Relaxed structures: Fm-3m CoSi2(111) on I41/amd NbBO4(100)

6 cells of CoSi2(111) on 2 of NbBO4(100), with [1-21] along [010]; the film is strained by −2.6% and −4.4% in the plane and +3.2% along its normal. The learned potential PET-MAD placed the film on the substrate, for up to three pairs of terminations. DFT then relaxed up to 6 Å on each side of the interface, with the rest of the substrate held and the rest of the film rigid, and the same atoms of each slab alone.

The interface (24 B, 24 Co, 24 Nb, 96 O and 48 Si atoms), relaxed in r2SCAN+rVV10:
216
Lattice="0 6.2162 0 -10.9643 0 0 0 0 44.8" pbc="T T F"
O -5.769 0 7.232
O -0.287 0 7.232
O -6.566 3.107 7.232
O -1.083 3.107 7.232
O -7.841 1.085 8.182
O -2.359 1.085 8.182
O -9.975 2.02 8.181
O -4.492 2.02 8.181
B -5.503 3.105 8.2
B -0.021 3.105 8.2
O -9.976 4.192 8.179
O -4.494 4.192 8.179
O -7.841 5.128 8.18
O -2.359 5.128 8.18
B -6.832 6.214 8.201
B -1.349 6.214 8.201
Nb -8.135 3.107 8.355
Nb -2.653 3.107 8.355
Nb -9.681 6.213 8.354
Nb -4.199 6.213 8.354
O -6.385 3.106 9.46
O -0.903 3.106 9.46
O -5.949 6.214 9.458
O -0.467 6.214 9.458
O -8.618 3.109 10.315
O -3.136 3.109 10.315
O -9.196 6.215 10.315
O -3.714 6.215 10.315
Nb -5.493 0 11.433
Nb -0.011 0 11.433
O -7.276 1.111 11.441
O -1.794 1.111 11.441
O -10.539 1.996 11.441
O -5.057 1.996 11.441
B -9.589 3.107 11.437
Nb -6.841 3.108 11.433
B -4.107 3.107 11.437
Nb -1.359 3.108 11.433
O -10.54 4.22 11.442
O -5.058 4.22 11.442
O -7.276 5.104 11.442
O -1.794 5.104 11.442
B -8.228 6.215 11.436
B -2.746 6.215 11.436
O -9.182 0 12.544
O -3.699 0 12.544
O -8.635 3.108 12.544
O -3.153 3.108 12.544
O -5.894 0 13.43
O -0.412 0 13.43
O -6.44 3.108 13.43
O -0.958 3.108 13.43
Nb -9.594 0 14.541
B -6.853 0 14.541
Nb -4.112 0 14.541
B -1.371 0 14.541
O -7.811 1.111 14.541
O -2.329 1.111 14.541
O -10.006 1.997 14.541
O -4.524 1.997 14.541
Nb -8.223 3.108 14.541
B -5.482 3.108 14.541
Nb -2.741 3.108 14.541
B 0 3.108 14.541
O -10.006 4.219 14.541
O -4.524 4.219 14.541
O -7.811 5.105 14.541
O -2.329 5.105 14.541
O -5.894 0 15.652
O -0.412 0 15.652
O -6.44 3.108 15.652
O -0.958 3.108 15.652
O -9.182 0 16.538
O -3.699 0 16.538
O -8.635 3.108 16.538
O -3.153 3.108 16.538
B -8.223 0 17.649
Nb -5.482 0 17.649
B -2.741 0 17.649
Nb 0 0 17.649
O -7.265 1.111 17.649
O -1.783 1.111 17.649
O -10.552 1.997 17.649
O -5.07 1.997 17.649
B -9.594 3.108 17.649
Nb -6.853 3.108 17.649
B -4.112 3.108 17.649
Nb -1.371 3.108 17.649
O -10.552 4.219 17.649
O -5.07 4.219 17.649
O -7.265 5.105 17.649
O -1.783 5.105 17.649
O -9.182 0 18.76
O -3.699 0 18.76
O -8.635 3.108 18.76
O -3.153 3.108 18.76
O -5.894 0 19.646
O -0.412 0 19.646
O -6.44 3.108 19.646
O -0.958 3.108 19.646
Nb -9.585 0.001 20.748
B -1.375 0.001 20.746
Nb -8.232 3.109 20.748
B -5.478 3.109 20.746
B -6.851 0.002 20.759
Nb -4.119 0.002 20.765
O -7.81 1.112 20.752
O -2.329 1.109 20.764
O -10.008 1.998 20.751
O -4.525 2 20.762
Nb -2.734 3.11 20.765
B -0.002 3.11 20.759
O -10.007 4.22 20.752
O -4.524 4.217 20.764
O -7.809 5.106 20.751
O -2.328 5.108 20.762
O -5.906 0.002 21.873
O -0.405 0.005 21.858
O -6.448 3.113 21.858
O -0.947 3.11 21.873
O -8.66 3.092 22.76
O -3.166 3.104 22.779
O -9.157 6.2 22.76
O -3.687 6.213 22.779
O -5.087 1.979 23.837
Nb -6.867 3.085 23.819
B -4.15 3.096 23.844
O -1.766 5.087 23.837
Nb -10.95 6.193 23.819
B -2.702 6.204 23.844
O -7.273 1.105 23.907
O -1.746 1.097 23.903
O -10.555 1.992 23.935
B -9.608 3.099 23.881
Nb -1.391 3.092 23.894
O -10.544 4.213 23.907
O -5.107 4.205 23.903
O -7.262 5.1 23.935
B -8.209 6.207 23.881
Nb -5.461 6.2 23.894
O -9.217 0.021 24.972
O -8.6 3.129 24.972
O -3.298 3.106 25.021
O -3.555 6.214 25.021
Si -9.563 0.018 26.645
Si -3.997 3.039 26.608
Si -8.253 3.126 26.645
Si -2.856 6.147 26.608
Si -6.157 0.246 26.665
Si -0.695 3.355 26.665
Co -6.127 2.461 27.303
Co -0.726 5.569 27.302
Co -2.322 1.925 27.599
Co -9.964 2.059 27.605
Co -4.53 5.032 27.599
Co -7.853 5.167 27.605
Si -7.948 1.149 28.259
Si -4.366 1.061 28.261
Si -2.487 4.169 28.262
Si -9.869 4.258 28.259
Si -0.628 1.09 28.663
Si -6.225 4.199 28.662
Si -6.145 2.098 29.795
Si -0.708 5.206 29.796
Si -9.809 2.116 29.905
Si -2.5 2.069 29.888
Si -8.008 5.224 29.905
Si -4.353 5.177 29.888
Co -4.354 1.07 30.628
Co -2.499 4.178 30.628
Co -7.952 1.118 30.657
Co -9.865 4.226 30.657
Co -0.672 1.043 30.824
Co -6.181 4.151 30.824
Si -2.539 0.046 31.58
Si -9.772 0.079 31.588
Si -6.165 0.062 31.586
Si -8.045 3.187 31.588
Si -4.314 3.155 31.58
Si -0.688 3.17 31.586
Si -7.995 1.076 33.046
Si -4.34 1.076 33.046
Si -0.685 1.076 33.046
Si -9.822 4.184 33.046
Si -6.167 4.184 33.046
Si -2.513 4.184 33.046
Co -9.824 0.056 33.896
Co -6.169 0.056 33.896
Co -2.514 0.056 33.896
Co -7.997 3.164 33.896
Co -4.342 3.164 33.896
Co -0.687 3.164 33.896
Si -9.822 2.143 34.74
Si -6.167 2.143 34.74
Si -2.512 2.143 34.74
Si -7.994 5.251 34.74
Si -4.34 5.251 34.74
Si -0.685 5.251 34.74
Si -9.821 0.056 36.195
Si -6.167 0.056 36.195
Si -2.512 0.056 36.195
Si -7.994 3.164 36.195
Si -4.339 3.164 36.195
Si -0.684 3.164 36.195
Co -9.822 2.14 37.061
Co -6.167 2.14 37.061
Co -2.512 2.14 37.061
Co -7.994 5.248 37.061
Co -4.34 5.248 37.061
Co -0.685 5.248 37.061
Si -7.995 1.12 37.744
Si -4.34 1.12 37.744
Si -0.686 1.12 37.744
Si -9.822 4.228 37.744
Si -6.168 4.228 37.744
Si -2.513 4.228 37.744

The strained slab of Fm-3m CoSi2(111) alone (24 Co and 48 Si atoms), relaxed in r2SCAN+rVV10:
72
Lattice="0 6.2162 0 -10.9643 0 0 0 0 24" pbc="T T F"
Si -9.821 0.079 6.451
Si -6.166 0.079 6.451
Si -2.511 0.079 6.451
Si -7.993 3.187 6.451
Si -4.339 3.187 6.451
Si -0.684 3.187 6.451
Co -9.821 2.167 7.202
Co -6.166 2.168 7.202
Co -2.511 2.168 7.202
Co -7.993 5.276 7.202
Co -4.339 5.276 7.202
Co -0.684 5.276 7.202
Si -7.993 1.143 8.078
Si -4.339 1.143 8.078
Si -0.684 1.143 8.078
Si -9.821 4.251 8.078
Si -6.166 4.251 8.078
Si -2.511 4.251 8.078
Si -9.82 2.154 9.518
Si -6.166 2.154 9.518
Si -2.511 2.154 9.518
Si -7.993 5.262 9.518
Si -4.338 5.262 9.518
Si -0.684 5.262 9.518
Co -7.993 1.138 10.394
Co -4.338 1.139 10.394
Co -0.684 1.138 10.394
Co -9.82 4.247 10.394
Co -6.166 4.247 10.394
Co -2.511 4.247 10.394
Si -9.82 0.128 11.273
Si -6.166 0.128 11.273
Si -2.511 0.128 11.273
Si -7.993 3.236 11.273
Si -4.338 3.236 11.273
Si -0.684 3.236 11.273
Si -7.993 1.135 12.725
Si -4.338 1.135 12.725
Si -0.683 1.135 12.725
Si -9.82 4.243 12.725
Si -6.165 4.243 12.725
Si -2.511 4.243 12.725
Co -9.822 0.115 13.575
Co -6.167 0.115 13.575
Co -2.513 0.115 13.575
Co -7.995 3.223 13.575
Co -4.34 3.223 13.575
Co -0.685 3.223 13.575
Si -9.82 2.202 14.419
Si -6.165 2.202 14.419
Si -2.51 2.202 14.419
Si -7.992 5.31 14.419
Si -4.338 5.31 14.419
Si -0.683 5.31 14.419
Si -9.819 0.115 15.873
Si -6.165 0.115 15.873
Si -2.51 0.115 15.873
Si -7.992 3.223 15.873
Si -4.337 3.223 15.873
Si -0.682 3.223 15.873
Co -9.82 2.199 16.74
Co -6.165 2.199 16.74
Co -2.51 2.199 16.74
Co -7.992 5.307 16.74
Co -4.338 5.307 16.74
Co -0.683 5.307 16.74
Si -7.993 1.179 17.423
Si -4.338 1.179 17.423
Si -0.684 1.179 17.423
Si -9.821 4.287 17.423
Si -6.166 4.287 17.423
Si -2.511 4.287 17.423
